Relaxed surfaces of Lu2W3O12 (Pbcn)

Miller indices refer to the conventional cell with roughly a = 13.8 Å, b = 10.0 Å, c = 10.1 Å. A slab's termination, or an adsorbate's site, needn't be the most stable one. Unless it was free, the lattice is the bulk crystal's, which may come from another functional.

A (100) slab (8 Lu, 48 O and 12 W atoms), relaxed in r2SCAN:
68
Lattice="9.9134 0 0 0 10.0153 0 0 0 28.715" pbc="T T F"
O 8.132 4.69 7.615
O 1.782 9.698 7.615
O 8.525 2.049 8.662
O 1.388 7.056 8.662
O 0.78 4.085 8.786
O 9.134 9.092 8.786
W 8.909 3.801 8.851
W 1.004 8.808 8.851
Lu 7.563 0.327 9.46
Lu 2.35 5.335 9.46
O 5.746 1.577 9.641
O 4.167 6.585 9.641
O 3.725 3.662 9.758
O 6.188 8.669 9.758
O 8.285 4.36 10.441
O 1.629 9.368 10.441
W 4.7 2.524 10.713
W 5.213 7.532 10.713
O 8.12 0.569 11.479
O 1.793 5.576 11.479
O 3.631 1.432 11.612
O 6.283 6.439 11.612
O 5.722 3.417 11.862
O 4.192 8.425 11.862
Lu 7.431 4.729 12.378
Lu 2.482 9.737 12.378
O 0.714 0.966 12.877
O 9.2 5.973 12.877
W 8.874 1.191 12.978
W 1.04 6.199 12.978
O 8.483 2.913 13.147
O 1.43 7.92 13.147
O 3.287 0.276 14.363
O 8.244 0.276 14.352
O 1.669 5.283 14.352
O 6.626 5.283 14.363
O 3.527 2.913 15.568
O 6.387 7.92 15.568
W 3.917 1.191 15.737
W 5.996 6.199 15.737
O 5.67 0.966 15.838
O 4.243 5.973 15.838
Lu 2.474 4.729 16.337
Lu 7.439 9.737 16.337
O 0.765 3.417 16.853
O 9.149 8.425 16.853
O 8.587 1.432 17.103
O 1.326 6.439 17.103
O 3.164 0.569 17.237
O 6.75 5.576 17.237
W 9.657 2.524 18.002
W 0.257 7.532 18.002
O 3.328 4.36 18.274
O 6.585 9.368 18.274
O 8.682 3.662 18.957
O 1.232 8.669 18.957
O 0.79 1.577 19.074
O 9.124 6.585 19.074
Lu 2.607 0.327 19.255
Lu 7.307 5.335 19.255
W 3.953 3.801 19.864
O 5.736 4.085 19.929
W 5.961 8.808 19.864
O 4.177 9.092 19.929
O 3.568 2.049 20.053
O 6.345 7.056 20.053
O 3.175 4.69 21.1
O 6.739 9.698 21.1
